Relaxed structures from a DFT study of one Ru atom on free-standing monolayer 1H-WS2 with O in place of one S of the upper face

They can include metastable forms and reference structures, such as a clean host or a free molecule. Learned potentials proposed many of the starting structures, and made any amorphous part.

A slab (ORuS53W27), relaxed in r2SCAN+rVV10:
82
Lattice="14.2655 8.2362 0 -14.2655 8.2362 0 0 0 17" pbc="T T F"
S -1.598 2.743 6.433
S 1.596 2.743 6.433
S -11.095 8.247 6.446
S 11.093 8.247 6.447
S -0.001 16.447 6.35
S -6.342 5.492 6.476
S -3.174 5.49 6.47
S -0.001 5.498 6.458
S 3.172 5.49 6.47
S 6.34 5.492 6.476
S -7.93 8.242 6.477
S -4.757 8.239 6.481
S -1.586 8.239 6.481
S 1.584 8.24 6.481
S 4.755 8.239 6.481
S 7.928 8.242 6.477
S -9.505 10.982 6.471
S -6.336 10.983 6.481
S -3.16 10.988 6.487
S -0.001 10.974 6.483
S 3.158 10.988 6.487
S 6.333 10.983 6.482
S 9.503 10.982 6.471
S -4.754 13.725 6.47
S -1.556 13.731 6.489
S 1.554 13.731 6.489
S 4.752 13.725 6.47
W -1.544 0.901 7.962
W 1.542 0.901 7.962
W -0.001 3.647 7.999
W -6.342 3.662 8.04
W -3.165 3.651 8.025
W 3.163 3.651 8.025
W 6.34 3.662 8.04
W -11.101 6.423 8.025
W -7.93 6.41 8.036
W -4.755 6.404 8.04
W -1.586 6.399 8.033
W 1.584 6.399 8.033
W 4.753 6.404 8.04
W 7.928 6.41 8.036
W 11.099 6.423 8.025
W -9.527 9.155 8.035
W -6.345 9.153 8.044
W -3.171 9.152 8.045
W 3.169 9.152 8.045
W 6.342 9.153 8.044
W 9.524 9.155 8.035
W -4.75 11.903 8.045
W 4.748 11.903 8.045
W -0.001 14.71 8.025
W -0.001 9.147 8.051
W -1.563 11.892 8.052
W 1.561 11.892 8.052
O -0.001 0.068 9.08
S -4.745 2.745 9.597
S -1.558 2.701 9.563
S 1.555 2.701 9.563
S 4.743 2.745 9.597
S -9.516 5.505 9.597
S -6.343 5.493 9.601
S -3.165 5.476 9.596
S -0.001 5.466 9.583
S 3.163 5.476 9.596
S 6.341 5.493 9.601
S 9.513 5.505 9.597
S -11.167 8.25 9.577
S -7.942 8.24 9.601
S -4.758 8.233 9.606
S -1.588 8.224 9.606
S 1.586 8.224 9.606
S 4.756 8.233 9.606
S 7.939 8.24 9.601
S 11.165 8.25 9.577
S -6.341 10.985 9.606
S -3.166 10.983 9.609
S -0.001 10.977 9.627
S 3.164 10.983 9.609
S 6.338 10.985 9.606
S -1.649 13.734 9.662
S 1.647 13.734 9.662
Ru -0.001 14.914 10.65

A slab (ORuS53W27), relaxed in r2SCAN+rVV10:
82
Lattice="14.2655 8.2362 0 -14.2655 8.2362 0 0 0 17" pbc="T T F"
S 14.262 8.235 6.252
S -1.599 2.728 6.386
S 1.598 2.739 6.37
S 4.767 2.753 6.406
S -6.34 5.491 6.411
S -3.173 5.48 6.413
S -0.002 5.494 6.393
S 3.174 5.488 6.406
S 6.349 5.495 6.429
S -7.926 8.241 6.406
S -4.753 8.236 6.422
S -1.591 8.236 6.417
S 1.585 8.237 6.411
S 4.756 8.239 6.422
S 7.924 8.237 6.428
S 11.095 8.217 6.441
S -11.095 8.251 6.37
S -6.332 10.988 6.428
S -3.17 10.981 6.427
S -0.008 10.982 6.418
S 3.159 10.986 6.413
S 6.336 10.978 6.418
S 9.506 10.976 6.418
S -1.603 13.737 6.441
S 1.562 13.724 6.386
S 4.756 13.725 6.393
S 9.537 5.507 6.472
W -1.501 0.881 7.917
W 1.532 0.885 7.893
W 0.004 3.646 7.936
W -11.106 6.418 7.936
W 0.012 14.732 7.917
W -3.164 3.644 7.974
W 3.165 3.647 7.96
W -6.345 3.665 7.977
W 6.34 3.661 7.987
W -7.934 6.409 7.966
W -4.755 6.399 7.979
W -1.584 6.395 7.971
W 1.583 6.398 7.966
W 4.748 6.404 7.981
W 7.92 6.426 8.003
W 11.113 6.417 8.029
W -6.346 9.147 7.981
W -3.169 9.149 7.991
W 0 9.146 7.977
W -9.525 9.154 7.96
W 3.164 9.156 7.979
W 6.338 9.154 7.991
W 9.5 9.154 7.989
W -4.741 11.883 8.003
W -1.589 11.888 7.989
W 1.573 11.911 7.974
W 4.746 11.904 7.971
O 0.021 0.013 9
S -1.54 2.701 9.507
S 1.559 2.687 9.496
S 4.739 2.737 9.533
S -4.757 2.756 9.542
S -9.533 5.508 9.52
S -6.351 5.495 9.537
S -3.163 5.474 9.537
S 0.003 5.464 9.52
S 3.157 5.472 9.533
S -11.159 8.244 9.496
S -7.949 8.235 9.532
S -4.76 8.227 9.546
S -1.58 8.221 9.542
S 1.583 8.226 9.537
S 4.744 8.237 9.546
S 0.007 10.976 9.542
S 3.159 10.997 9.537
S 6.329 10.994 9.542
S 1.569 13.789 9.507
S 9.427 5.443 9.64
S 6.322 5.493 9.552
S 7.928 8.248 9.566
S 11.165 8.354 9.588
S -6.348 10.966 9.552
S -3.159 10.979 9.566
S -1.448 13.728 9.588
Ru 11.129 6.426 10.748

A slab (ORuS53W27), relaxed in r2SCAN+rVV10:
82
Lattice="14.2655 8.2362 0 -14.2655 8.2362 0 0 0 17" pbc="T T F"
S -0.001 16.453 6.253
S -1.569 2.733 6.441
S 1.567 2.733 6.441
S -6.34 5.473 6.417
S -3.173 5.468 6.427
S 3.17 5.468 6.427
S 6.337 5.473 6.417
S -11.106 8.234 6.386
S -7.936 8.221 6.412
S -4.758 8.211 6.422
S -1.585 8.203 6.428
S 1.583 8.203 6.428
S 4.756 8.211 6.422
S 7.933 8.221 6.412
S 11.103 8.234 6.386
S -0.001 10.945 6.406
S -9.515 10.965 6.418
S -6.342 10.958 6.411
S -3.167 10.957 6.406
S 3.165 10.957 6.406
S 6.34 10.958 6.411
S 9.513 10.965 6.418
S -4.759 13.704 6.392
S -1.573 13.697 6.37
S 1.571 13.697 6.37
S 4.757 13.704 6.392
S -0.001 5.437 6.471
W -12.753 9.073 7.917
W 12.751 9.073 7.917
W -3.156 14.622 7.936
W 3.154 14.622 7.936
W -0.001 14.681 7.893
W -3.178 3.645 7.989
W -0.001 3.618 8.029
W 3.175 3.645 7.989
W -7.937 6.387 7.97
W -4.76 6.383 7.991
W -1.606 6.378 8.002
W 1.604 6.378 8.002
W 4.758 6.383 7.991
W 7.935 6.387 7.97
W -9.53 9.131 7.973
W -6.348 9.131 7.979
W -3.173 9.136 7.98
W -0.001 9.128 7.987
W 3.171 9.136 7.98
W 6.346 9.131 7.978
W 9.527 9.131 7.973
W -7.921 11.876 7.977
W -4.75 11.879 7.966
W -1.577 11.885 7.96
W 1.574 11.885 7.96
W 4.748 11.879 7.966
W 7.919 11.876 7.977
O -0.001 16.425 9
S -6.358 5.471 9.542
S 6.355 5.471 9.542
S -11.158 8.196 9.507
S -7.945 8.215 9.537
S -4.762 8.222 9.545
S 4.76 8.222 9.545
S 7.943 8.215 9.537
S 11.155 8.196 9.507
S -9.502 10.955 9.542
S -6.333 10.965 9.537
S -3.162 10.979 9.532
S -0.001 10.977 9.532
S 3.159 10.979 9.532
S 6.33 10.965 9.537
S 9.5 10.955 9.542
S -4.731 13.714 9.52
S 4.729 13.714 9.52
S -1.548 13.755 9.496
S 1.546 13.755 9.496
S -1.653 2.604 9.588
S 1.651 2.604 9.588
S -3.18 5.46 9.566
S 3.178 5.46 9.566
S -0.001 5.566 9.64
S -1.596 8.228 9.551
S 1.594 8.228 9.551
Ru -0.001 3.601 10.747

A slab (ORuS53W27), relaxed in r2SCAN+rVV10:
82
Lattice="14.2655 8.2362 0 -14.2655 8.2362 0 0 0 17" pbc="T T F"
Ru -1.623 0.937 6.268
S -14.149 8.168 7.287
S 1.611 2.746 7.523
S -1.597 2.857 7.457
S 10.992 8.19 7.457
S -11.077 8.251 7.545
S -1.573 13.703 7.523
S 1.581 13.702 7.545
S -4.777 2.757 7.562
S -9.507 5.488 7.581
S -6.347 5.499 7.599
S -3.186 5.505 7.586
S 0.011 5.514 7.57
S 3.176 5.495 7.592
S 6.335 5.491 7.598
S -7.925 8.24 7.598
S -4.76 8.239 7.607
S -1.588 8.239 7.598
S 1.588 8.24 7.602
S 4.749 8.238 7.607
S 7.905 8.242 7.586
S -9.498 10.985 7.587
S -6.342 10.976 7.602
S -3.172 10.973 7.592
S 0.003 10.968 7.587
S 3.167 10.978 7.598
S 6.329 10.982 7.599
S -4.77 13.705 7.57
W -1.525 0.88 8.971
W 1.528 0.895 9.039
W -0.012 14.701 9.039
W -3.186 3.645 9.121
W 0.022 3.642 9.09
W 3.166 3.646 9.135
W -11.115 6.416 9.112
W -1.585 6.397 9.146
W 7.932 6.409 9.146
W -9.525 9.155 9.146
W 9.515 9.171 9.121
W -1.576 11.907 9.134
W 1.574 11.906 9.146
W -3.144 14.631 9.09
W -6.345 3.663 9.152
W 6.34 3.661 9.162
W -7.937 6.41 9.159
W -4.759 6.406 9.165
W 1.586 6.402 9.155
W 4.754 6.404 9.166
W -0.001 9.15 9.162
W -6.346 9.152 9.17
W -3.169 9.153 9.166
W 3.166 9.155 9.17
W 6.338 9.153 9.165
W -4.752 11.897 9.155
W 4.745 11.904 9.159
O -0.033 0.018 10.075
S -1.55 2.644 10.605
S 11.2 8.256 10.605
S -4.743 2.737 10.702
S 1.548 2.677 10.658
S 4.738 2.741 10.714
S -9.545 5.51 10.707
S -6.349 5.489 10.723
S -3.16 5.463 10.708
S -0.004 5.45 10.693
S 3.161 5.468 10.717
S 6.351 5.495 10.722
S 9.543 5.513 10.693
S -11.181 8.245 10.665
S -7.95 8.239 10.724
S -4.756 8.236 10.732
S -1.584 8.223 10.722
S 1.58 8.229 10.728
S 4.755 8.236 10.732
S 7.954 8.241 10.708
S -6.337 10.988 10.728
S -3.155 11 10.717
S -0.005 10.997 10.714
S 3.155 11.001 10.724
S 6.337 10.989 10.723
S -1.545 13.792 10.658
S 1.534 13.796 10.665

A slab (ORuS53W27), relaxed in r2SCAN+rVV10:
82
Lattice="14.2655 8.2362 0 -14.2655 8.2362 0 0 0 17" pbc="T T F"
Ru -0.001 3.64 6.302
S -1.705 2.66 7.418
S 1.703 2.66 7.418
S -0.001 16.43 7.352
S -3.188 5.475 7.535
S 3.186 5.475 7.535
S -0.001 5.584 7.456
S -11.086 8.205 7.511
S 11.083 8.205 7.511
S -9.483 10.964 7.549
S 9.481 10.964 7.549
S -1.58 13.687 7.519
S 1.578 13.687 7.519
S -6.351 5.471 7.567
S 6.349 5.471 7.567
S -7.925 8.215 7.563
S -4.762 8.221 7.572
S -1.6 8.23 7.56
S 1.598 8.23 7.56
S 4.76 8.221 7.572
S 7.923 8.215 7.563
S -6.335 10.959 7.572
S -3.171 10.961 7.568
S -0.001 10.955 7.557
S 3.169 10.961 7.568
S 6.333 10.959 7.572
S -4.761 13.698 7.554
S 4.759 13.698 7.554
W -0.001 3.621 9.003
W -12.751 9.074 9.005
W 12.748 9.074 9.005
W -0.001 14.682 9.023
W -3.177 3.642 9.088
W 3.174 3.641 9.088
W -7.937 6.387 9.127
W -4.759 6.382 9.123
W -1.607 6.375 9.099
W 1.604 6.375 9.099
W 4.757 6.382 9.123
W 7.935 6.387 9.127
W -9.53 9.131 9.105
W -6.348 9.13 9.136
W -3.173 9.136 9.135
W -0.001 9.128 9.121
W 3.17 9.136 9.135
W 6.345 9.13 9.136
W 9.528 9.131 9.105
W -7.92 11.875 9.131
W -4.75 11.88 9.132
W -1.576 11.885 9.117
W 1.574 11.885 9.117
W 4.747 11.88 9.132
W 7.918 11.875 9.131
W -3.155 14.624 9.089
W 3.153 14.624 9.089
O -0.001 16.445 10.096
S -1.529 2.672 10.577
S 1.527 2.672 10.578
S -0.001 5.405 10.61
S -11.18 8.227 10.633
S 11.178 8.227 10.633
S -1.541 13.766 10.644
S 1.538 13.766 10.644
S -3.163 5.448 10.673
S 3.161 5.448 10.673
S -6.346 5.472 10.692
S 6.344 5.472 10.692
S -7.955 8.22 10.688
S -4.758 8.21 10.695
S -1.582 8.198 10.682
S 1.579 8.199 10.682
S 4.756 8.21 10.695
S 7.953 8.22 10.688
S -9.533 10.954 10.673
S -6.338 10.963 10.698
S -3.157 10.975 10.694
S -0.001 10.966 10.684
S 3.155 10.975 10.694
S 6.336 10.963 10.698
S 9.531 10.954 10.673
S -4.728 13.722 10.68
S 4.726 13.722 10.68

A slab (ORuS53W27, net moment 2 μB), relaxed in r2SCAN+rVV10:
82
Lattice="14.2655 8.2362 0 -14.2655 8.2362 0 0 0 17" pbc="T T F"
S 14.106 8.145 6.56
S -4.753 2.745 6.837
S 9.462 5.463 6.847
S 7.905 8.207 6.849
S 11.039 8.239 6.782
S -1.591 8.254 6.846
S -3.206 10.979 6.849
S 0 10.985 6.837
S 6.352 10.968 6.846
S -1.611 13.678 6.782
S -1.561 2.781 6.858
S -9.491 5.493 6.92
S -6.342 5.498 6.878
S -3.174 5.488 6.857
S 0.011 5.507 6.92
S -4.776 8.241 6.89
S 1.59 8.233 6.879
S 4.749 8.217 6.89
S 3.165 10.98 6.857
S 1.627 13.731 6.858
S 6.3 5.435 6.951
S 3.171 5.458 6.997
S -7.954 8.254 6.996
S -6.409 10.976 6.951
S 1.603 2.805 7.064
S -11.035 8.223 7.063
S 4.663 2.693 7.192
W 1.324 0.765 8.295
W 12.671 9.102 8.298
W -0.048 14.66 8.298
W -3.17 3.642 8.413
W -4.742 6.394 8.437
W -1.609 6.442 8.423
W 7.92 6.401 8.444
W 11.084 6.4 8.354
W 6.353 9.149 8.422
W 9.503 9.141 8.39
W -3.167 9.164 8.422
W -0.007 9.174 8.415
W 3.165 9.17 8.438
W -4.762 11.895 8.444
W -1.598 11.896 8.39
W 1.569 11.907 8.414
W 4.774 11.859 8.423
W 7.94 11.88 8.415
W -0.04 3.723 8.53
W -7.881 6.38 8.496
W 4.762 6.435 8.507
W 1.584 6.458 8.497
W -6.312 9.144 8.506
W 3.204 14.577 8.53
W 6.34 3.661 8.584
W 3.117 3.808 8.756
W -9.41 9.033 8.756
O 14.122 8.154 9.37
S 11.13 8.221 9.916
S -1.582 13.765 9.916
Ru 2.463 1.422 10.035
S -1.608 2.651 9.969
S -6.286 5.437 10.015
S -3.164 5.468 9.988
S 9.542 5.51 9.976
S -0.078 5.617 10.03
S -4.692 8.218 10.015
S 7.947 8.243 9.984
S -1.59 8.271 9.984
S 1.565 8.311 10.015
S 4.77 8.301 10.016
S -3.154 10.998 9.984
S -0.02 11.005 9.97
S 3.153 10.999 9.988
S 6.368 10.96 9.984
S 9.52 10.954 9.97
S 4.825 13.597 10.03
S 1.491 13.755 9.969
S 6.373 5.54 10.076
S -6.282 10.986 10.076
S 4.805 2.774 10.237
S 3.191 5.705 10.152
S -7.73 8.148 10.152
S 1.433 3.352 10.44
S -10.646 7.802 10.44

A slab (ORuS53W27, net moment 2 μB), relaxed in r2SCAN+rVV10:
82
Lattice="14.2655 8.2362 0 -14.2655 8.2362 0 0 0 17" pbc="T T F"
S -1.895 13.51 6.819
S -0.251 16.235 6.766
S -1.512 2.698 7.016
S -4.707 2.758 7.035
S 1.707 3.044 6.972
S 9.363 5.45 6.983
S -9.351 5.456 6.966
S -6.265 5.486 7.049
S -3.113 5.467 7.047
S 6.303 5.545 7.032
S 0.033 5.562 7.047
S 3.213 5.738 6.992
S -10.947 8.221 6.988
S -7.846 8.231 7.028
S -4.739 8.192 7.046
S -1.578 8.243 7.032
S 11.005 8.216 6.969
S 1.589 8.34 7.032
S 7.904 8.267 7.018
S 4.77 8.36 7.035
S -3.262 10.887 7.008
S -6.375 10.963 7.034
S -0.019 11 7.005
S 6.393 11.013 7.039
S 3.169 11.066 7.03
S 1.557 13.832 7.02
S 4.778 2.834 7.079
W -0.487 14.403 8.416
W 10.959 6.328 8.512
W -12.905 7.772 8.466
W 12.657 9.034 8.487
W -1.695 11.831 8.548
Ru 2.314 1.58 8.583
W -3.087 3.621 8.594
W -6.282 3.668 8.61
W 0.073 3.704 8.58
W 6.353 3.714 8.607
W 3.218 4.011 8.604
W -10.824 6.314 8.575
W -7.846 6.402 8.615
W -4.695 6.377 8.619
W -1.557 6.43 8.606
W 7.877 6.437 8.585
W 1.619 6.535 8.604
W 4.769 6.55 8.609
W -9.377 9.137 8.611
W -6.307 9.138 8.614
W -3.18 9.113 8.604
W 9.503 9.148 8.575
W -0.013 9.204 8.592
W 6.367 9.209 8.605
W 3.172 9.256 8.602
W -4.809 11.871 8.581
W 4.803 11.927 8.601
W 1.546 11.967 8.562
O -0.309 16.146 9.573
S 1.476 13.919 10.012
S -1.47 2.604 10.096
S 4.777 2.838 10.143
S 0.034 5.54 10.149
S 9.428 5.478 10.135
S 11.095 8.179 10.086
S -0.031 11.046 10.129
S 3.138 11.091 10.149
S -4.687 2.728 10.155
S 1.691 3.022 10.2
S -3.099 5.446 10.171
S -9.391 5.464 10.234
S -6.268 5.479 10.186
S 6.327 5.554 10.17
S 3.209 5.734 10.222
S -10.999 8.219 10.165
S -7.853 8.235 10.203
S -4.728 8.204 10.184
S -1.569 8.254 10.172
S 1.58 8.349 10.17
S 7.936 8.26 10.162
S 4.769 8.365 10.178
S -3.23 10.937 10.153
S -6.352 10.985 10.17
S 6.387 11.012 10.175
S -1.808 13.626 10.162

A slab (ORuS53W27, net moment 2 μB), relaxed in r2SCAN+rVV10:
82
Lattice="14.2655 8.2362 0 -14.2655 8.2362 0 0 0 17" pbc="T T F"
S 1.598 3.161 6.516
S -1.595 2.706 6.827
S -0.021 5.621 6.821
S 3.197 5.625 6.826
S -4.747 2.757 6.867
S -6.328 5.495 6.899
S -3.155 5.501 6.861
S 6.32 5.51 6.851
S 9.48 5.487 6.851
S -7.926 8.223 6.937
S -4.744 8.235 6.874
S 11.087 8.236 6.862
S -1.57 8.298 6.884
S 1.59 8.336 6.897
S 4.743 8.312 6.893
S 7.912 8.252 6.86
S -9.5 10.939 6.865
S -6.353 10.981 6.863
S -3.174 10.988 6.886
S 6.34 11.007 6.914
S -1.62 13.693 6.851
S -0.011 16.419 6.89
S -9.494 5.492 6.967
S -11.028 8.157 7.016
S 0.037 11.053 6.959
S 3.14 11.064 6.979
S 1.601 13.822 7.11
Ru 1.604 1.298 7.962
W 0.028 3.727 8.293
W 3.147 3.745 8.312
W -3.135 3.656 8.413
W 6.322 3.678 8.415
W -4.725 6.403 8.442
W -1.586 6.448 8.424
W 7.905 6.413 8.416
W 11.055 6.383 8.428
W 1.587 6.474 8.407
W 4.761 6.459 8.426
W 12.683 9.093 8.422
W -6.313 9.16 8.442
W -3.173 9.161 8.445
W 9.504 9.154 8.421
W -4.779 11.902 8.429
W -6.307 3.663 8.458
W -7.876 6.382 8.509
W -9.488 9.135 8.525
W -0.001 9.195 8.482
W 3.169 9.2 8.493
W 6.353 9.165 8.453
W -1.619 11.905 8.48
W 4.786 11.897 8.524
W 1.574 11.958 8.576
W -0.23 14.606 8.554
W -10.922 6.372 8.697
W -12.797 8.121 9.674
S 1.579 2.733 9.797
O 13.797 7.987 9.811
S -1.497 2.72 9.925
S 0.011 5.498 9.937
S 3.162 5.518 9.948
S -4.704 2.74 9.992
S 4.7 2.806 9.96
S -6.262 5.478 10.037
S -3.13 5.478 9.991
S 6.325 5.503 9.984
S 9.462 5.494 9.99
S -4.735 8.233 10.007
S 7.935 8.23 9.995
S 11.065 8.235 9.976
S -7.822 8.251 10.034
S -1.592 8.25 10.017
S 1.581 8.252 10.03
S 4.769 8.255 10.023
S -6.364 11.002 9.991
S -3.219 10.974 10.014
S 6.401 10.958 10.041
S -0.04 11.001 10.077
S 3.18 10.999 10.098
S -1.748 13.674 10.097
S -9.34 5.394 10.16
S 1.513 13.84 10.192
S -10.618 8.057 10.484

A slab (ORuS53W27, net moment 2 μB), relaxed in r2SCAN+rVV10:
82
Lattice="14.2655 8.2362 0 -14.2655 8.2362 0 0 0 17" pbc="T T F"
S 1.455 3.348 6.706
S -10.64 7.824 6.706
S 4.778 2.759 6.91
S 6.348 5.533 7.04
S 3.183 5.688 6.997
S -7.749 8.149 6.997
S -6.301 10.968 7.04
S 0.028 0.016 7.064
S -1.628 2.74 7.104
S -6.295 5.447 7.134
S 9.508 5.49 7.08
S -0.075 5.609 7.121
S -4.7 8.209 7.125
S 11.069 8.245 7.091
S 1.569 8.298 7.135
S 4.759 8.298 7.125
S 7.92 8.253 7.117
S -3.159 10.969 7.117
S -0.004 10.98 7.146
S 9.506 10.98 7.146
S 4.819 13.604 7.121
S -1.591 13.7 7.091
S 1.559 13.693 7.104
Ru 2.367 1.367 7.154
S -3.17 5.485 7.156
S -1.587 8.259 7.156
S 3.165 10.986 7.156
S 6.359 10.969 7.156
W 3.114 3.796 8.409
W -9.422 9.036 8.409
W 6.336 3.659 8.538
W -0.034 3.712 8.612
W 4.759 6.431 8.63
W 7.919 6.401 8.644
W 11.089 6.403 8.647
W -6.317 9.143 8.63
W 12.67 9.111 8.635
W -4.763 11.894 8.644
W 3.198 14.588 8.613
W -0.04 14.654 8.635
W -3.171 3.643 8.708
W -7.888 6.385 8.657
W -4.746 6.394 8.712
W -1.61 6.438 8.726
W 1.585 6.45 8.657
W 6.351 9.149 8.708
W 9.506 9.14 8.69
W -3.168 9.162 8.708
W -0.008 9.169 8.723
W 3.164 9.166 8.712
W -1.598 11.899 8.69
W 1.569 11.905 8.708
W 4.77 11.86 8.726
W 7.937 11.882 8.723
W 1.327 0.766 8.977
O 14.022 8.096 9.832
S 4.676 2.701 9.956
S 1.603 2.817 10.138
S -11.024 8.216 10.139
S -1.549 2.699 10.222
S 6.322 5.438 10.165
S -9.505 5.496 10.229
S 0.006 5.494 10.229
S 3.179 5.458 10.154
S 9.498 5.484 10.207
S 4.758 8.213 10.249
S 7.93 8.197 10.249
S 11.11 8.217 10.228
S -7.949 8.261 10.154
S -4.775 8.251 10.249
S -6.395 10.992 10.165
S -3.202 11.006 10.249
S -1.595 13.75 10.228
S 1.562 13.782 10.222
S -6.344 5.493 10.27
S -3.173 5.473 10.286
S 1.585 8.233 10.27
S -1.596 8.26 10.294
S -0.019 11.006 10.276
S 3.153 10.989 10.286
S 6.355 10.961 10.294
S 9.522 10.954 10.276

A slab (ORuS53W27, net moment 2 μB), relaxed in r2SCAN+rVV10:
82
Lattice="14.2655 8.2362 0 -14.2655 8.2362 0 0 0 17" pbc="T T F"
S 1.596 3.031 6.627
S -1.622 2.71 6.861
S -4.767 2.752 6.894
S -6.345 5.487 6.922
S -3.169 5.488 6.889
S 6.334 5.508 6.87
S 9.495 5.481 6.878
S -0.024 5.559 6.861
S 3.195 5.569 6.859
S -7.898 8.211 6.932
S -4.737 8.223 6.894
S 7.903 8.245 6.88
S 11.066 8.226 6.884
S -1.574 8.264 6.903
S 1.586 8.287 6.914
S 4.741 8.283 6.906
S -9.472 10.964 6.87
S -6.33 10.974 6.88
S -3.16 10.978 6.91
S 6.324 11 6.935
S -1.592 13.698 6.914
S -0.046 16.426 6.874
S -10.988 8.154 6.954
S 0.024 11.018 6.967
S 3.144 11.031 6.981
S 4.736 13.726 7.007
S 1.58 13.797 7.127
W 1.623 1.168 8.091
W -3.158 3.649 8.446
W -0.009 3.683 8.365
W 3.191 3.707 8.376
W 6.347 3.674 8.432
W 1.585 6.43 8.436
W 4.761 6.436 8.445
W 7.912 6.409 8.439
W 9.484 9.146 8.447
W 12.639 9.098 8.449
W -6.329 3.657 8.482
W -7.895 6.387 8.522
W -4.738 6.396 8.467
W -1.591 6.421 8.45
W -3.167 9.145 8.467
W -9.446 9.154 8.505
W -6.305 9.15 8.458
W -0.004 9.162 8.494
W 3.167 9.17 8.501
W 6.34 9.153 8.472
W -4.765 11.893 8.452
W -1.607 11.889 8.506
W 4.766 11.886 8.541
W -3.204 14.617 8.458
W 1.572 11.906 8.583
W -0.189 14.623 8.606
W -10.981 6.389 8.708
O 13.722 7.977 9.802
S 1.586 2.748 9.872
Ru -12.857 8.149 9.86
S -4.732 2.733 10.021
S -1.542 2.707 9.975
S 4.752 2.794 9.989
S -3.148 5.472 10.02
S 0.002 5.476 9.977
S 3.172 5.497 9.983
S 6.335 5.497 10.004
S 9.471 5.485 10.015
S -4.735 8.226 10.029
S -1.591 8.227 10.037
S 1.58 8.222 10.042
S 4.761 8.234 10.039
S 7.919 8.223 10.019
S 11.038 8.229 10.011
S -6.347 10.992 10.012
S -3.206 10.962 10.038
S -6.29 5.476 10.057
S -7.83 8.251 10.051
S -0.034 10.96 10.092
S 3.173 10.963 10.11
S 6.378 10.953 10.062
S -1.719 13.668 10.119
S 4.875 13.643 10.161
S 1.528 13.728 10.191
S -10.647 8.1 10.373

A slab (ORuS53W27, net moment 2 μB), relaxed in r2SCAN+rVV10:
82
Lattice="14.2655 8.2362 0 -14.2655 8.2362 0 0 0 17" pbc="T T F"
S -0.18 16.245 6.772
S 1.663 3.114 6.903
S 3.187 5.829 6.903
S -10.999 8.105 6.948
S -7.813 8.119 6.929
S 11.043 8.193 6.947
S -1.788 13.55 6.858
S -1.523 2.693 6.98
S -6.29 5.429 7.002
S -3.146 5.442 7.006
S 9.402 5.431 6.96
S 6.29 5.493 7.001
S -0.005 5.582 7.004
S -4.753 8.174 7.003
S -1.617 8.233 6.991
S 7.916 8.224 6.985
S 4.781 8.348 6.997
S 1.554 8.355 6.988
S -6.425 10.938 7
S -3.27 10.901 6.975
S 9.552 10.946 6.993
S -0.059 10.965 6.967
S 3.167 11.004 6.987
S 6.384 10.981 6.997
S 1.523 13.645 6.958
S 4.815 13.649 6.962
S 4.628 2.712 7.069
Ru -12.903 8.167 8.419
W -0.291 14.462 8.419
W 2.696 1.769 8.529
W 0.012 3.729 8.538
W 7.882 6.393 8.55
W 12.701 9.015 8.465
W 9.514 9.111 8.543
W -4.832 11.847 8.545
W -1.69 11.831 8.524
W 1.533 11.874 8.532
W 3.244 14.524 8.523
W -3.256 14.556 8.494
W -3.112 3.592 8.554
W 6.276 3.653 8.563
W 3.151 4.198 8.558
W -7.878 6.333 8.565
W -4.729 6.349 8.573
W -1.594 6.423 8.565
W 4.765 6.548 8.569
W 1.585 6.573 8.563
W -9.283 8.936 8.559
W -6.335 9.091 8.568
W -3.203 9.109 8.563
W -0.052 9.187 8.557
W 3.163 9.221 8.566
W 6.374 9.182 8.568
W 4.779 11.875 8.56
W 7.976 11.857 8.568
O -0.265 16.142 9.57
S 4.625 2.713 10.048
S 1.463 13.729 10.027
S -1.482 2.616 10.066
S -6.296 5.427 10.14
S -3.135 5.425 10.127
S 6.308 5.495 10.122
S -0.002 5.557 10.109
S -11.072 8.118 10.116
S -4.749 8.182 10.138
S -1.611 8.24 10.136
S 7.942 8.216 10.125
S 11.123 8.164 10.062
S 4.78 8.35 10.142
S 1.546 8.36 10.14
S -3.249 10.936 10.117
S 9.57 10.925 10.121
S -6.41 10.953 10.12
S -0.066 11.001 10.109
S 3.143 11.029 10.123
S 6.378 10.984 10.137
S -1.728 13.635 10.101
S -4.815 13.688 10.099
S 4.776 13.668 10.138
S 1.65 3.072 10.168
S 3.181 5.817 10.228
S -7.825 8.121 10.204

A slab (ORuS53W27), relaxed in r2SCAN+rVV10:
82
Lattice="14.2655 8.2362 0 -14.2655 8.2362 0 0 0 17" pbc="T T F"
S 13.658 8.067 6.6
S -10.46 8.054 6.706
S 1.581 13.686 6.885
Ru -12.661 8.116 7
S -1.745 13.606 6.97
S 4.941 13.603 7.004
S -1.624 2.792 7.125
S 4.777 2.791 7.142
S 9.44 5.473 7.135
S -7.761 8.238 7.139
S 1.584 8.228 7.146
S 10.933 8.258 7.093
S -3.209 10.945 7.147
S -0.026 10.945 7.069
S 3.194 10.948 7.075
S -4.762 2.755 7.179
S 1.586 2.757 7.203
S -6.268 5.474 7.165
S -3.164 5.496 7.189
S -0.009 5.509 7.172
S 3.172 5.506 7.177
S 6.33 5.501 7.177
S -4.721 8.226 7.193
S -1.593 8.231 7.165
S 4.761 8.234 7.163
S 7.895 8.232 7.177
S 6.386 10.944 7.155
S -6.335 10.981 7.178
W -0.158 14.668 8.334
W -10.941 6.376 8.386
W 11.066 6.397 8.632
W 12.621 9.123 8.555
W -9.428 9.157 8.62
W -1.595 11.901 8.643
W 1.576 11.921 8.56
W -6.332 3.658 8.74
W -3.171 3.658 8.741
W -0.021 3.677 8.73
W 3.185 3.672 8.732
W 6.344 3.67 8.735
W -7.884 6.384 8.677
W -1.584 6.42 8.744
W 1.581 6.419 8.733
W 4.752 6.422 8.739
W 7.911 6.408 8.74
W 6.333 9.146 8.742
W -3.156 9.153 8.745
W 0.002 9.168 8.694
W 3.165 9.168 8.695
W 9.475 9.155 8.737
W -4.757 11.902 8.725
W 4.771 11.886 8.655
W 1.431 1.061 8.845
W -4.732 6.403 8.762
W -6.291 9.155 8.754
O 14.166 8.191 9.525
S 1.552 13.887 9.93
S -11.107 8.193 10.069
S -1.521 13.803 10.128
S -1.577 2.653 10.249
S 11.143 8.22 10.214
S 0.034 11.056 10.193
S 3.123 11.053 10.197
S 4.707 13.752 10.164
S -6.349 5.493 10.3
S -3.149 5.481 10.321
S -0.009 5.506 10.298
S 3.174 5.508 10.295
S 6.332 5.496 10.307
S 9.539 5.509 10.269
S -7.93 8.224 10.252
S -4.726 8.239 10.329
S 7.915 8.233 10.316
S -1.555 8.266 10.297
S 1.584 8.272 10.271
S 4.727 8.263 10.295
S -9.501 10.946 10.265
S -6.329 10.999 10.307
S -3.135 11.018 10.271
S 6.311 10.997 10.28
S 9.511 10.979 10.31
S 1.574 2.886 10.4
